Relaxed structures from a DFT study of an adatom of Au on free-standing monolayer MoS2 (2H) under 2% biaxial tension

They can include metastable forms and reference structures, such as a clean host or a free molecule. Learned potentials proposed many of the starting structures, and made any amorphous part.

A slab (AuMo36S72, charge +1), relaxed in HSE06:
109
Lattice="19.28 0 0 -9.64 16.697 0 0 0 19" pbc="T T F"
S 0.013 1.872 7.043
S 3.216 1.866 7.037
S 6.428 1.859 7.029
S 9.639 1.857 7.026
S 12.849 1.858 7.03
S 16.055 1.862 7.029
S -1.608 4.645 7.031
S 1.615 4.637 7.042
S 4.822 4.64 7.035
S 8.033 4.64 7.029
S 11.244 4.639 7.027
S 14.456 4.64 7.03
S -3.214 7.423 7.026
S 0.002 7.419 7.031
S 3.216 7.421 7.032
S 6.428 7.42 7.031
S 9.638 7.42 7.028
S 12.851 7.421 7.026
S -4.821 10.203 7.024
S -1.606 10.203 7.025
S 1.609 10.202 7.028
S 4.822 10.201 7.032
S 8.033 10.201 7.034
S 11.244 10.2 7.028
S -6.427 12.983 7.025
S -3.213 12.986 7.022
S 0.001 12.986 7.025
S 3.216 12.985 7.031
S 6.431 12.98 7.041
S 9.632 12.979 7.037
S -8.022 15.763 7.018
S -4.817 15.772 7.025
S -1.606 15.771 7.024
S 1.605 15.769 7.026
S 4.814 15.767 7.031
S 8.025 15.75 7.042
Mo -9.629 16.69 8.536
Mo 3.217 -0.001 8.556
Mo 6.429 0.001 8.554
Mo 9.639 0.001 8.554
Mo 12.848 0 8.558
Mo 16.054 0.006 8.559
Mo 1.626 2.794 8.583
Mo 4.827 2.784 8.564
Mo 8.035 2.784 8.557
Mo 11.243 2.785 8.557
Mo 14.451 2.788 8.563
Mo 17.661 2.791 8.559
Mo -3.216 5.57 8.558
Mo 0.001 5.567 8.563
Mo 3.218 5.571 8.566
Mo 6.429 5.566 8.561
Mo 9.64 5.566 8.557
Mo 12.85 5.568 8.557
Mo -4.822 8.349 8.554
Mo -1.607 8.349 8.555
Mo 1.608 8.349 8.559
Mo 4.822 8.348 8.561
Mo 8.034 8.346 8.561
Mo 11.246 8.346 8.556
Mo -6.427 11.129 8.554
Mo -3.214 11.131 8.552
Mo 0 11.131 8.554
Mo 3.214 11.13 8.559
Mo 6.425 11.125 8.566
Mo 9.642 11.124 8.563
Mo -8.031 13.911 8.556
Mo -4.819 13.913 8.551
Mo -1.607 13.914 8.552
Mo 1.606 13.914 8.555
Mo 4.819 13.913 8.563
Mo 8.033 13.893 8.582
S -0.018 1.847 10.074
S 3.233 1.85 10.092
S 6.435 1.853 10.087
S 9.639 1.855 10.085
S 12.842 1.855 10.086
S 16.059 1.859 10.082
S -1.614 4.648 10.087
S 4.828 4.641 10.093
S 8.036 4.638 10.087
S 11.244 4.639 10.086
S 14.454 4.647 10.086
S 1.614 4.656 10.096
S -3.216 7.427 10.084
S -0.001 7.426 10.087
S 3.216 7.427 10.091
S 6.429 7.42 10.09
S 9.642 7.419 10.087
S 12.853 7.422 10.085
S -4.819 10.204 10.082
S -1.608 10.206 10.082
S 1.604 10.205 10.086
S 4.816 10.199 10.091
S 8.035 10.196 10.092
S 11.253 10.198 10.086
S -6.422 12.983 10.081
S -3.213 12.986 10.08
S -0.002 12.986 10.082
S 3.208 12.985 10.087
S 6.415 12.971 10.096
S 9.654 12.972 10.091
S -8.028 15.766 10.075
S -4.815 15.766 10.081
S -1.606 15.768 10.082
S 1.601 15.768 10.084
S 4.808 15.77 10.087
S 8.032 15.788 10.075
Au 18.323 0.571 11.982

A slab (AuMo36S72, net moment 1 μB), relaxed in HSE06:
109
Lattice="19.28 0 0 -9.64 16.697 0 0 0 19" pbc="T T F"
S -0.001 1.854 6.795
S 3.214 1.854 6.795
S 6.427 1.855 6.79
S 9.64 1.855 6.788
S 12.854 1.855 6.787
S 16.067 1.856 6.79
S -1.607 4.638 6.789
S 1.607 4.635 6.791
S 4.82 4.638 6.788
S 8.034 4.638 6.787
S 11.247 4.638 6.786
S 14.46 4.638 6.787
S -3.213 7.422 6.787
S 0 7.42 6.787
S 3.213 7.42 6.787
S 6.427 7.421 6.786
S 9.64 7.421 6.787
S 12.853 7.421 6.787
S -4.821 10.205 6.789
S -1.608 10.205 6.788
S 1.606 10.204 6.787
S 4.821 10.204 6.787
S 8.034 10.204 6.789
S 11.246 10.204 6.79
S -6.43 12.987 6.796
S -3.216 12.989 6.792
S -0.001 12.987 6.788
S 3.214 12.987 6.788
S 6.429 12.988 6.791
S 9.642 12.987 6.796
S -8.034 15.769 6.802
S -4.822 15.771 6.796
S -1.607 15.77 6.79
S 1.607 15.769 6.788
S 4.821 15.77 6.789
S 8.034 15.771 6.795
Mo -0.003 0.003 8.327
Mo 3.216 0.003 8.327
Mo 6.429 0.001 8.32
Mo 9.641 0 8.316
Mo 12.853 0 8.316
Mo 16.064 0.002 8.319
Mo -1.609 2.785 8.319
Mo 1.607 2.783 8.322
Mo 4.823 2.785 8.319
Mo 8.034 2.783 8.316
Mo 11.247 2.783 8.315
Mo 14.459 2.784 8.316
Mo -3.214 5.567 8.315
Mo 0 5.566 8.317
Mo 3.214 5.566 8.317
Mo 6.427 5.566 8.315
Mo 9.64 5.565 8.314
Mo 12.853 5.566 8.315
Mo -4.82 8.348 8.316
Mo -1.607 8.349 8.315
Mo 1.607 8.349 8.314
Mo 4.82 8.348 8.315
Mo 8.033 8.348 8.315
Mo 11.246 8.347 8.316
Mo -3.214 11.132 8.318
Mo 0 11.132 8.315
Mo 3.213 11.132 8.315
Mo 6.427 11.131 8.317
Mo 9.639 11.128 8.319
Mo 12.853 11.128 8.32
Mo -4.821 13.914 8.323
Mo -1.607 13.914 8.318
Mo 1.607 13.914 8.316
Mo 4.82 13.915 8.317
Mo 8.033 13.914 8.323
Mo 11.246 13.911 8.327
S 6.43 1.858 9.847
S 9.641 1.856 9.844
S 12.853 1.856 9.844
S 16.064 1.858 9.847
S -1.608 4.641 9.845
S 1.607 4.641 9.846
S 4.822 4.641 9.845
S 8.034 4.639 9.843
S 11.247 4.638 9.843
S 14.459 4.639 9.843
S -3.213 7.421 9.843
S 0 7.422 9.843
S 3.213 7.422 9.843
S 6.426 7.421 9.843
S 9.64 7.419 9.843
S 12.853 7.42 9.843
S -4.819 10.201 9.846
S -1.606 10.204 9.844
S 1.607 10.204 9.842
S 4.819 10.203 9.843
S 8.031 10.201 9.845
S 11.246 10.2 9.847
S -3.212 12.986 9.847
S 0.001 12.986 9.844
S 3.213 12.986 9.844
S 6.424 12.985 9.847
S -8.034 15.773 9.847
S -1.604 15.77 9.846
S 1.607 15.769 9.844
S 4.817 15.77 9.846
S -0.004 1.862 9.852
S 3.217 1.862 9.852
S -6.423 12.98 9.853
S 9.635 12.98 9.853
S -4.813 15.77 9.853
S 8.026 15.77 9.853
Au -8.013 15.926 12.214

A slab (AuMo36S72, net moment 1 μB), relaxed in HSE06:
109
Lattice="19.28 0 0 -9.64 16.697 0 0 0 19" pbc="T T F"
S -0.003 1.853 6.799
S 3.211 1.856 6.794
S 6.425 1.853 6.791
S 9.637 1.853 6.791
S 12.85 1.853 6.791
S 16.063 1.855 6.794
S -1.611 4.635 6.794
S 1.606 4.635 6.794
S 4.819 4.637 6.792
S 8.031 4.636 6.791
S 11.244 4.636 6.791
S 14.456 4.636 6.791
S -3.216 7.419 6.791
S -0.003 7.417 6.793
S 3.211 7.42 6.791
S 6.424 7.419 6.791
S 9.637 7.419 6.791
S 12.85 7.419 6.79
S -4.822 10.202 6.791
S -1.609 10.201 6.791
S 1.604 10.201 6.791
S 4.817 10.202 6.791
S 8.031 10.201 6.791
S 11.244 10.201 6.791
S -6.429 12.984 6.791
S -3.216 12.985 6.791
S -0.003 12.984 6.792
S 3.211 12.985 6.792
S 6.423 12.984 6.791
S 9.637 12.983 6.792
S -8.038 15.766 6.794
S -4.824 15.768 6.793
S -1.61 15.767 6.792
S 1.604 15.767 6.792
S 4.819 15.768 6.793
S 8.032 15.766 6.794
Mo 3.21 -0.001 8.322
Mo 1.608 2.783 8.324
Mo 4.821 2.782 8.32
Mo 8.031 2.781 8.319
Mo 11.243 2.781 8.319
Mo 14.454 2.781 8.32
Mo 17.666 2.782 8.324
Mo -0.002 5.562 8.322
Mo 3.213 5.566 8.32
Mo 6.425 5.564 8.319
Mo 9.637 5.564 8.319
Mo 12.85 5.564 8.319
Mo 16.062 5.565 8.32
Mo -1.61 8.346 8.32
Mo 1.604 8.346 8.32
Mo 4.818 8.347 8.319
Mo 8.031 8.346 8.319
Mo 11.244 8.346 8.319
Mo 14.457 8.347 8.319
Mo -3.216 11.129 8.319
Mo -0.003 11.129 8.319
Mo 3.21 11.129 8.319
Mo 6.424 11.129 8.319
Mo 9.637 11.128 8.319
Mo 12.851 11.129 8.319
Mo -4.823 13.912 8.32
Mo -1.61 13.912 8.319
Mo 1.604 13.912 8.32
Mo 4.817 13.912 8.32
Mo 8.03 13.909 8.32
Mo 11.244 13.909 8.32
Mo -3.216 16.695 8.32
Mo -0.003 16.695 8.319
Mo 3.21 16.695 8.32
Mo 6.424 16.695 8.322
Mo 9.637 16.69 8.324
S -0.006 1.851 9.842
S 6.426 1.853 9.848
S 9.637 1.853 9.847
S 12.848 1.853 9.848
S 4.82 4.638 9.848
S 8.032 4.636 9.847
S 11.243 4.636 9.847
S 14.455 4.637 9.848
S -3.217 7.42 9.848
S -0.003 7.419 9.848
S 3.212 7.421 9.848
S 6.425 7.419 9.847
S 9.637 7.419 9.847
S 12.85 7.419 9.847
S -4.823 10.202 9.847
S -1.609 10.202 9.847
S 1.604 10.202 9.847
S 4.817 10.202 9.847
S 8.031 10.201 9.847
S 11.244 10.201 9.847
S -6.428 12.983 9.848
S -3.216 12.984 9.847
S -0.003 12.984 9.847
S 3.21 12.984 9.848
S 6.423 12.982 9.848
S 9.637 12.981 9.848
S -4.822 15.767 9.848
S -1.609 15.767 9.848
S 1.604 15.767 9.848
S 4.816 15.767 9.849
S 3.217 1.853 9.852
S 16.058 1.854 9.852
S -1.613 4.641 9.852
S 1.608 4.642 9.852
S -8.033 15.762 9.852
S 8.028 15.762 9.852
Au -0.153 1.761 12.21

A slab (AuMo36S72, charge -1), relaxed in r2SCAN+rVV10:
109
Lattice="19.4144 0 0 -9.7072 16.8134 0 0 0 19" pbc="T T F"
S 0 1.855 6.975
S 3.233 1.87 6.953
S 6.47 1.867 6.953
S 9.707 1.865 6.953
S 12.944 1.868 6.951
S 16.182 1.87 6.952
S -1.614 4.666 6.962
S 1.615 4.665 6.963
S 4.851 4.673 6.954
S 8.088 4.671 6.952
S 11.327 4.671 6.952
S 14.565 4.673 6.954
S -3.233 7.474 6.96
S 0 7.472 6.962
S 3.233 7.474 6.958
S 6.468 7.474 6.953
S 9.708 7.474 6.952
S 12.948 7.475 6.954
S -4.855 10.28 6.965
S -1.619 10.275 6.963
S 1.618 10.275 6.961
S 4.856 10.28 6.962
S 8.087 10.277 6.951
S 11.331 10.276 6.953
S -6.482 13.084 6.978
S -3.241 13.076 6.966
S 0 13.074 6.961
S 3.241 13.077 6.962
S 6.483 13.084 6.974
S 9.708 13.093 6.973
S -8.102 15.871 6.973
S -4.853 15.874 6.955
S -1.618 15.874 6.956
S 1.617 15.875 6.954
S 4.854 15.876 6.952
S 8.103 15.871 6.97
Mo 3.237 -0.001 8.475
Mo 6.473 -0.001 8.489
Mo 12.942 -0.001 8.487
Mo 16.18 -0.001 8.473
Mo 1.62 2.797 8.501
Mo 4.854 2.804 8.488
Mo 8.089 2.802 8.487
Mo 11.325 2.802 8.486
Mo 14.561 2.804 8.486
Mo 17.794 2.798 8.5
Mo -3.234 5.604 8.494
Mo 0 5.604 8.498
Mo 3.235 5.604 8.493
Mo 6.47 5.605 8.489
Mo 9.707 5.604 8.486
Mo 12.945 5.605 8.489
Mo -4.852 8.407 8.495
Mo -1.617 8.407 8.497
Mo 1.617 8.407 8.496
Mo 4.853 8.407 8.493
Mo 8.088 8.406 8.486
Mo 11.327 8.406 8.487
Mo -3.235 11.209 8.501
Mo 0 11.208 8.498
Mo 3.236 11.209 8.497
Mo 6.477 11.209 8.499
Mo 9.708 11.208 8.472
Mo 12.938 11.208 8.502
Mo -4.855 14.016 8.503
Mo -1.618 14.01 8.496
Mo 1.619 14.01 8.494
Mo 4.856 14.016 8.499
Mo 8.1 14.019 8.528
Mo 11.315 14.017 8.53
Mo 0 16.811 8.49
Mo 9.706 16.802 8.526
S 0 1.873 10.049
S 3.241 1.862 10.029
S 6.471 1.869 10.022
S 9.708 1.869 10.023
S 12.943 1.868 10.021
S 16.174 1.862 10.028
S -1.619 4.669 10.032
S 1.62 4.669 10.032
S 4.855 4.67 10.027
S 8.09 4.67 10.023
S 11.325 4.67 10.023
S 14.561 4.669 10.026
S -3.236 7.471 10.031
S 0.001 7.472 10.033
S 3.237 7.472 10.029
S 6.473 7.473 10.026
S 9.707 7.473 10.02
S 12.942 7.472 10.027
S -4.855 10.273 10.034
S -1.617 10.274 10.035
S 1.619 10.274 10.033
S 4.856 10.274 10.031
S 8.098 10.273 10.028
S 11.317 10.273 10.03
S -3.235 13.079 10.035
S 0.001 13.077 10.032
S 3.237 13.079 10.032
S 6.466 13.074 10.048
S -4.855 15.887 10.032
S -1.618 15.88 10.029
S 1.62 15.88 10.027
S 4.856 15.887 10.028
S -6.466 13.073 10.051
S 9.707 13.092 10.084
S -8.1 15.873 10.082
S 8.101 15.873 10.082
Au 9.696 14.932 12.049

A slab (AuMo36S72, charge -1), relaxed in HSE06:
109
Lattice="19.28 0 0 -9.64 16.697 0 0 0 19" pbc="T T F"
S 0 1.84 6.92
S 3.209 1.854 6.898
S 6.425 1.854 6.894
S 9.64 1.853 6.893
S 12.855 1.854 6.894
S 16.071 1.854 6.898
S -1.604 4.632 6.906
S 1.604 4.632 6.906
S 4.816 4.639 6.896
S 8.032 4.639 6.893
S 11.249 4.639 6.893
S 14.464 4.639 6.896
S -3.211 7.422 6.902
S 0 7.42 6.904
S 3.211 7.422 6.902
S 6.424 7.424 6.896
S 9.64 7.423 6.894
S 12.856 7.424 6.896
S -4.823 10.209 6.906
S -1.608 10.204 6.905
S 1.608 10.204 6.904
S 4.824 10.209 6.906
S 8.033 10.208 6.898
S 11.248 10.208 6.898
S -6.439 12.994 6.92
S -3.22 12.987 6.906
S 0 12.984 6.902
S 3.22 12.987 6.906
S 6.44 12.994 6.92
S 9.64 13.004 6.917
S -8.048 15.761 6.917
S -4.823 15.766 6.898
S -1.607 15.765 6.897
S 1.608 15.765 6.896
S 4.823 15.766 6.898
S 8.049 15.76 6.917
Mo 6.427 0 8.422
Mo 9.64 -0.002 8.422
Mo 12.853 0 8.422
Mo 1.61 2.778 8.436
Mo 4.82 2.783 8.422
Mo 8.033 2.783 8.42
Mo 11.247 2.783 8.42
Mo 14.46 2.783 8.422
Mo 17.67 2.778 8.436
Mo -3.212 5.566 8.428
Mo 0 5.565 8.433
Mo 3.213 5.566 8.428
Mo 6.425 5.566 8.422
Mo 9.64 5.566 8.42
Mo 12.855 5.566 8.422
Mo -4.819 8.349 8.428
Mo -1.606 8.349 8.431
Mo 1.606 8.349 8.431
Mo 4.82 8.349 8.428
Mo 8.033 8.348 8.422
Mo 11.247 8.348 8.422
Mo -3.214 11.132 8.433
Mo 0 11.131 8.431
Mo 3.214 11.132 8.433
Mo 6.433 11.131 8.436
Mo 9.64 11.135 8.413
Mo 12.848 11.131 8.436
Mo -4.822 13.919 8.436
Mo -1.607 13.913 8.428
Mo 1.607 13.913 8.428
Mo 4.823 13.919 8.436
Mo -6.43 16.695 8.414
Mo 6.43 16.695 8.413
Mo 8.046 13.921 8.466
Mo 11.235 13.921 8.465
Mo 9.64 16.683 8.465
S 6.428 1.856 9.947
S 9.64 1.856 9.948
S 12.853 1.856 9.947
S 8.034 4.638 9.948
S 11.246 4.638 9.948
S 9.64 7.42 9.947
S 3.219 1.849 9.958
S 16.061 1.849 9.958
S 0 1.863 9.975
S -1.609 4.637 9.959
S 1.609 4.637 9.959
S 4.821 4.637 9.953
S 14.459 4.637 9.953
S -3.214 7.42 9.956
S 0 7.421 9.959
S 3.214 7.42 9.956
S 6.428 7.421 9.953
S 12.852 7.42 9.953
S -4.822 10.202 9.959
S -1.607 10.204 9.959
S 1.607 10.204 9.959
S 4.822 10.203 9.959
S 8.042 10.202 9.958
S 11.239 10.202 9.958
S -6.42 12.983 9.975
S -3.213 12.989 9.959
S 0 12.988 9.956
S 3.214 12.989 9.959
S 6.42 12.983 9.975
S 9.64 13.007 10.014
S -8.05 15.76 10.013
S -4.822 15.777 9.958
S -1.607 15.771 9.952
S 1.607 15.771 9.953
S 4.822 15.777 9.958
S 8.051 15.759 10.014
Au 9.633 14.835 12.107

A slab (AuMo36S72, charge -2, net moment 1 μB), relaxed in r2SCAN+rVV10:
109
Lattice="19.4144 0 0 -9.7072 16.8134 0 0 0 19" pbc="T T F"
S 0.008 1.856 6.944
S 3.239 1.87 6.922
S 6.478 1.871 6.917
S 9.714 1.87 6.916
S 12.954 1.87 6.918
S 16.193 1.871 6.921
S -1.606 4.667 6.93
S 1.624 4.668 6.93
S 4.857 4.676 6.92
S 8.095 4.675 6.917
S 11.336 4.676 6.917
S 14.572 4.676 6.92
S -3.225 7.478 6.926
S 0.007 7.476 6.929
S 3.242 7.477 6.926
S 6.478 7.48 6.921
S 9.715 7.481 6.919
S 12.954 7.479 6.92
S -4.851 10.286 6.931
S -1.611 10.279 6.929
S 1.628 10.28 6.929
S 4.866 10.285 6.93
S 8.096 10.283 6.922
S 11.335 10.285 6.923
S -6.477 13.088 6.945
S -3.235 13.082 6.93
S 0.007 13.08 6.926
S 3.251 13.081 6.93
S 6.494 13.089 6.944
S 9.715 13.097 6.942
S -8.095 15.875 6.941
S -4.85 15.879 6.922
S -1.611 15.879 6.92
S 1.628 15.88 6.92
S 4.865 15.88 6.921
S 8.112 15.875 6.942
Mo 3.24 0.002 8.443
Mo 16.189 0.002 8.444
Mo 8.097 2.806 8.448
Mo 11.334 2.806 8.448
Mo 9.715 5.609 8.449
Mo 9.715 11.216 8.445
Mo 6.48 0.004 8.451
Mo 9.715 0.002 8.451
Mo 12.952 0.003 8.451
Mo -1.612 2.799 8.466
Mo 1.627 2.801 8.466
Mo 4.861 2.806 8.451
Mo 14.571 2.807 8.451
Mo -3.227 5.608 8.457
Mo 0.009 5.607 8.462
Mo 3.243 5.607 8.458
Mo 6.478 5.61 8.452
Mo 12.953 5.61 8.451
Mo -4.846 8.412 8.458
Mo -1.61 8.411 8.461
Mo 1.626 8.411 8.461
Mo 4.862 8.412 8.458
Mo 8.097 8.412 8.452
Mo 11.335 8.412 8.453
Mo -6.471 11.215 8.468
Mo -3.229 11.214 8.463
Mo 0.008 11.213 8.461
Mo 3.246 11.214 8.462
Mo 6.486 11.214 8.466
Mo -8.092 14.023 8.495
Mo -4.85 14.019 8.467
Mo -1.611 14.015 8.458
Mo 1.627 14.014 8.457
Mo 4.866 14.021 8.466
Mo 8.109 14.022 8.494
Mo -9.698 16.804 8.495
S 0.008 1.877 10.014
S 3.249 1.866 9.993
S 6.481 1.873 9.982
S 9.715 1.873 9.982
S 12.951 1.872 9.982
S 16.182 1.867 9.993
S -1.611 4.672 9.994
S 1.629 4.673 9.995
S 4.862 4.673 9.988
S 8.098 4.673 9.982
S 11.333 4.674 9.982
S 14.567 4.674 9.987
S -3.228 7.476 9.991
S 0.007 7.477 9.994
S 3.245 7.475 9.991
S 6.482 7.477 9.988
S 9.715 7.477 9.983
S 12.95 7.475 9.988
S -4.849 10.279 9.995
S -1.61 10.278 9.995
S 1.627 10.28 9.994
S 4.863 10.279 9.995
S 8.104 10.276 9.995
S 11.326 10.277 9.995
S -6.46 13.079 10.015
S -3.227 13.084 9.995
S 0.007 13.083 9.991
S 3.245 13.083 9.994
S 6.476 13.079 10.013
S 9.714 13.093 10.045
S -8.093 15.877 10.048
S -4.849 15.891 9.993
S -1.61 15.885 9.988
S 1.627 15.886 9.987
S 4.863 15.891 9.994
S 8.107 15.877 10.044
Au 9.747 14.966 12.084

A slab (AuMo36S72, charge -2, net moment 1 μB), relaxed in r2SCAN+rVV10:
109
Lattice="19.4144 0 0 -9.7072 16.8134 0 0 0 19" pbc="T T F"
S -0.002 1.87 6.826
S 3.239 1.871 6.825
S 6.472 1.867 6.827
S 9.708 1.867 6.824
S 12.943 1.867 6.825
S 16.178 1.867 6.827
S -1.618 4.67 6.825
S 1.618 4.668 6.827
S 4.854 4.67 6.825
S 8.09 4.669 6.824
S 11.325 4.669 6.824
S 14.561 4.669 6.824
S -3.235 7.471 6.824
S 0 7.471 6.825
S 3.236 7.471 6.825
S 6.471 7.471 6.824
S 9.708 7.471 6.824
S 12.943 7.471 6.824
S -4.852 10.272 6.825
S -1.618 10.274 6.825
S 1.618 10.273 6.825
S 4.854 10.274 6.825
S 8.089 10.272 6.825
S 11.326 10.272 6.826
S -6.469 13.072 6.825
S -3.237 13.076 6.827
S 0 13.076 6.825
S 3.236 13.076 6.825
S 6.473 13.076 6.827
S 9.705 13.072 6.825
S -8.089 15.878 6.836
S -4.849 15.878 6.826
S -1.616 15.878 6.826
S 1.618 15.878 6.825
S 4.853 15.878 6.826
S 8.086 15.878 6.826
Mo 3.25 0.007 8.357
Mo 9.709 -0.001 8.356
Mo 12.942 -0.001 8.356
Mo 16.176 -0.002 8.358
Mo 19.402 0.005 8.358
Mo -1.619 2.804 8.358
Mo 1.619 2.801 8.359
Mo 4.855 2.804 8.358
Mo 8.091 2.801 8.356
Mo 11.325 2.801 8.355
Mo 14.56 2.801 8.356
Mo -3.236 5.604 8.356
Mo 0 5.604 8.357
Mo 3.236 5.604 8.357
Mo 6.473 5.604 8.356
Mo 9.708 5.603 8.355
Mo 12.943 5.603 8.355
Mo -4.853 8.404 8.356
Mo -1.617 8.405 8.356
Mo 1.618 8.405 8.356
Mo 4.854 8.405 8.356
Mo 8.089 8.404 8.356
Mo 11.326 8.404 8.356
Mo -6.47 11.204 8.357
Mo -3.235 11.207 8.357
Mo 0 11.207 8.356
Mo 3.236 11.207 8.356
Mo 6.471 11.207 8.357
Mo 9.706 11.204 8.357
Mo -4.854 14.01 8.359
Mo -1.617 14.009 8.357
Mo 1.618 14.009 8.356
Mo 4.853 14.01 8.357
Mo 8.09 14.01 8.359
Mo 11.325 13.995 8.356
Mo -3.233 16.811 8.358
S -0.003 1.872 9.891
S 3.24 1.872 9.891
S 6.474 1.868 9.888
S 9.708 1.867 9.887
S 12.943 1.867 9.887
S 16.177 1.868 9.889
S -1.619 4.672 9.888
S 1.618 4.67 9.888
S 4.855 4.672 9.888
S 8.09 4.67 9.887
S 11.325 4.669 9.886
S 14.561 4.67 9.887
S -3.235 7.471 9.887
S 0 7.472 9.887
S 3.236 7.472 9.887
S 6.472 7.471 9.887
S 9.708 7.47 9.887
S 12.943 7.47 9.887
S -4.852 10.271 9.888
S -1.617 10.273 9.888
S 1.618 10.273 9.887
S 4.853 10.273 9.887
S 8.088 10.271 9.888
S 11.326 10.271 9.888
S -6.469 13.071 9.891
S -3.235 13.075 9.889
S 0.001 13.075 9.888
S 3.235 13.075 9.888
S 6.471 13.075 9.889
S 9.706 13.07 9.891
S -8.089 15.877 9.857
S -4.848 15.879 9.892
S -1.615 15.878 9.889
S 1.618 15.878 9.888
S 4.851 15.877 9.889
S 8.084 15.879 9.892
Au -8.073 15.855 12.176

A slab (AuMo36S72, charge -2, net moment 3 μB), relaxed in r2SCAN+rVV10:
109
Lattice="19.4144 0 0 -9.7072 16.8134 0 0 0 19" pbc="T T F"
S -0.002 1.871 6.826
S 3.239 1.872 6.826
S 6.472 1.868 6.827
S 9.707 1.868 6.824
S 12.943 1.868 6.823
S 16.179 1.868 6.826
S -1.618 4.671 6.825
S 1.618 4.669 6.827
S 4.854 4.671 6.826
S 8.09 4.67 6.824
S 11.325 4.67 6.823
S 14.561 4.67 6.823
S -3.235 7.472 6.824
S 0.001 7.472 6.824
S 3.236 7.472 6.825
S 6.471 7.472 6.824
S 9.707 7.472 6.824
S 12.943 7.472 6.823
S -4.852 10.274 6.825
S -1.617 10.275 6.824
S 1.618 10.274 6.824
S 4.854 10.274 6.824
S 8.089 10.273 6.825
S 11.325 10.274 6.826
S -6.469 13.073 6.826
S -3.236 13.077 6.827
S 0 13.077 6.824
S 3.236 13.076 6.824
S 6.473 13.077 6.827
S 9.706 13.073 6.826
S -8.089 15.879 6.836
S -4.849 15.879 6.826
S -1.616 15.879 6.825
S 1.618 15.879 6.823
S 4.853 15.879 6.825
S 8.086 15.879 6.826
Mo 3.249 0.007 8.358
Mo 6.475 -0.001 8.358
Mo 9.709 0 8.355
Mo 12.942 0 8.355
Mo 16.176 -0.001 8.357
Mo 19.402 0.007 8.358
Mo -1.619 2.805 8.357
Mo 1.618 2.801 8.36
Mo 4.855 2.805 8.358
Mo 8.091 2.803 8.356
Mo 11.325 2.802 8.354
Mo 14.56 2.803 8.355
Mo -3.236 5.605 8.355
Mo 0 5.605 8.357
Mo 3.236 5.605 8.357
Mo 6.472 5.605 8.356
Mo 9.708 5.604 8.355
Mo 12.943 5.604 8.354
Mo -4.853 8.405 8.355
Mo -1.617 8.406 8.355
Mo 1.618 8.407 8.355
Mo 4.854 8.406 8.356
Mo 8.089 8.405 8.356
Mo 11.325 8.405 8.355
Mo -6.469 11.206 8.357
Mo -3.235 11.208 8.356
Mo 0.001 11.208 8.355
Mo 3.236 11.208 8.355
Mo 6.471 11.208 8.357
Mo 9.706 11.206 8.358
Mo -4.854 14.011 8.359
Mo -1.617 14.01 8.356
Mo 1.618 14.011 8.355
Mo 4.853 14.01 8.356
Mo 8.09 14.011 8.359
Mo 11.325 13.996 8.358
S -0.004 1.873 9.892
S 3.24 1.872 9.892
S 6.474 1.869 9.888
S 9.709 1.868 9.886
S 12.942 1.868 9.886
S 16.176 1.869 9.888
S -1.619 4.673 9.888
S 1.618 4.671 9.889
S 4.855 4.673 9.889
S 8.091 4.671 9.887
S 11.326 4.67 9.886
S 14.56 4.671 9.886
S -3.235 7.472 9.886
S 0 7.473 9.887
S 3.236 7.473 9.887
S 6.472 7.473 9.887
S 9.708 7.471 9.887
S 12.943 7.471 9.886
S -4.851 10.272 9.888
S -1.617 10.274 9.887
S 1.618 10.275 9.887
S 4.853 10.274 9.887
S 8.088 10.272 9.888
S 11.326 10.272 9.888
S -6.469 13.071 9.892
S -3.234 13.076 9.888
S 0.001 13.076 9.887
S 3.235 13.076 9.887
S 6.471 13.076 9.888
S 9.705 13.071 9.892
S -8.089 15.879 9.858
S -4.847 15.88 9.892
S -1.614 15.878 9.888
S 1.618 15.879 9.886
S 4.851 15.879 9.888
S 8.083 15.88 9.892
Au -8.077 15.872 12.177
